Relaxed structures: K0.5Ag0.5NbO3/AgTa0.5Nb0.5O3 on K0.5Ag0.5NbO3(001)

Each layer is strained to the substrate's lattice, and an alloy is one ordered cell. In a superlattice, the layers' middles were held while the interfaces relaxed.

Bulk AgTa0.5Nb0.5O3, strained in its (001) plane, started from a⁻a⁻c⁺ tilts (AgTa0.5Nb0.5O3), relaxed in r2SCAN:
{"group": "P2_1/c", "cell": {"a": 5.603, "b": 5.603, "c": 9.607, "beta": 125.68}, "sites": [["Ag", "4e", 0.2528, 0.0037, 0.75], ["Nb", "2d", 0.5, 0, 0.5], ["O", "4e", 0.1834, 0.004, 0.2499], ["O", "4e", 0.2705, 0.7379, 0.0334], ["O", "4e", 0.2957, 0.2375, 0.0334], ["Ta", "2a", 0, 0, 0]]}

Bulk AgTa0.5Nb0.5O3, strained in its (001) plane, started from a⁻a⁻c⁻ tilts (AgTa0.5Nb0.5O3), relaxed in r2SCAN:
{"group": "P-1", "cell": {"a": 5.536, "b": 5.536, "c": 5.593, "alpha": 90.79, "beta": 119.54, "gamma": 119.2}, "sites": [["Ag", "2i", 0.499, 0.2491, 0.7502], ["Nb", "1g", 0, 0.5, 0.5], ["O", "2i", 0.042, 0.2394, 0.7402], ["O", "2i", 0.0627, 0.3127, 0.25], ["O", "2i", 0.4997, 0.1975, 0.2397], ["Ta", "1a", 0, 0, 0]]}

A superlattice of the two layers (17 Ag, 7 K, 18 Nb, 72 O and 6 Ta atoms), relaxed in r2SCAN:
120
Lattice="5.603 0 0 0 5.603 0 0.003 0.315 47.3734" pbc="T T T"
Nb 2.793 2.934 -0.005
O 4.038 1.238 0.106
O 4.321 4.073 0.172
O 0.279 0.059 1.947
Ag 2.798 0.122 1.95
Ag 5.601 2.941 1.946
O 2.529 2.72 1.959
O 4.402 1.667 3.715
O 4 4.461 3.655
Nb 0.022 0.235 3.909
Ta 2.786 3.02 3.901
O 1.216 4.086 4.1
O 1.584 1.291 4.154
Ag 2.817 0.116 5.883
O 5.263 0.067 5.86
O 3.134 2.894 5.856
Ag 5.592 2.936 5.881
O 1.283 1.629 7.57
O 1.517 4.433 7.57
Ta 0.001 0.115 7.814
Nb 2.803 2.916 7.814
O 4.088 1.399 8.058
O 4.322 4.203 8.059
O 0.353 0.143 9.768
Ag 2.809 0.143 9.767
O 2.451 2.945 9.768
Ag 5.599 2.945 9.769
O 4.319 1.689 11.478
O 4.085 4.488 11.477
Nb 0.002 0.172 11.721
Ta 2.803 2.973 11.721
O 1.521 1.459 11.966
O 1.287 4.258 11.965
Ag 2.798 0.201 13.676
O 5.253 0.2 13.675
Ag 0.008 3.001 13.674
O 3.155 3.002 13.675
O 1.228 1.793 15.392
O 1.58 4.602 15.39
Nb 2.783 2.87 15.624
Ta 0.017 5.675 15.622
O 4.025 1.445 15.857
O 4.398 4.242 15.866
Ag 2.821 0.19 17.581
O 0.304 0.303 17.569
Ag 5.596 2.982 17.606
O 2.496 3.103 17.569
O 4.229 1.756 19.382
O 4.077 4.608 19.359
Nb 0.072 0.255 19.538
Ta 2.849 3.073 19.525
O 1.423 1.661 19.692
O 1.281 4.403 19.727
K 2.798 0.294 21.511
O 5.471 0.302 21.517
O 3.012 3.124 21.508
Ag 5.57 3.068 21.523
O 1.387 1.743 23.379
O 1.477 4.564 23.432
Nb 5.489 0.299 23.505
Nb 2.684 3.107 23.491
O 4.181 1.666 23.566
O 4.283 4.451 23.62
K 2.754 0.308 25.481
O 0.098 0.38 25.488
O 2.717 3.074 25.478
Ag 5.495 3.071 25.489
O 4.305 4.423 27.356
Nb 5.485 0.301 27.462
O 4.15 1.638 27.451
Nb 2.667 3.123 27.477
O 1.503 4.6 27.494
O 1.348 1.779 27.58
O 5.547 0.234 29.458
K 2.773 0.325 29.47
Ag 5.543 3.105 29.477
O 2.921 3.165 29.454
O 1.361 1.759 31.349
Nb 0.003 0.315 31.445
O 4.163 1.673 31.447
Nb 2.805 3.117 31.445
O 1.446 4.56 31.443
O 4.248 4.474 31.54
K 2.808 0.311 33.436
O 0.057 0.393 33.436
Ag 0.006 3.113 33.436
O 2.723 3.064 33.436
O 4.248 4.474 35.332
Nb 0.003 0.315 35.427
O 4.163 1.673 35.425
Nb 2.805 3.117 35.427
O 1.446 4.56 35.429
O 1.361 1.759 35.522
K 2.801 0.319 37.418
Ag 5.603 3.12 37.418
O 2.886 3.169 37.418
O 5.552 5.84 37.418
O 1.312 1.825 39.285
O 4.135 1.68 39.419
Nb 2.787 3.011 39.407
O 1.485 4.623 39.41
Nb 0.008 5.803 39.419
O 4.26 4.482 39.528
K 2.791 0.288 41.4
O 0.09 0.446 41.397
Ag 5.542 3.037 41.4
O 2.697 3.054 41.409
O 4.334 4.412 43.211
Nb 5.487 0.302 43.387
O 4.143 1.624 43.375
Nb 2.68 3.129 43.399
O 1.529 4.623 43.421
O 1.341 1.802 43.546
K 2.764 0.382 45.378
O 3.014 3.186 45.379
Ag 5.558 3.162 45.364
O 5.484 5.778 45.385
O 1.234 1.873 47.115
O 1.524 4.642 47.295
Ta 5.594 0.447 47.359
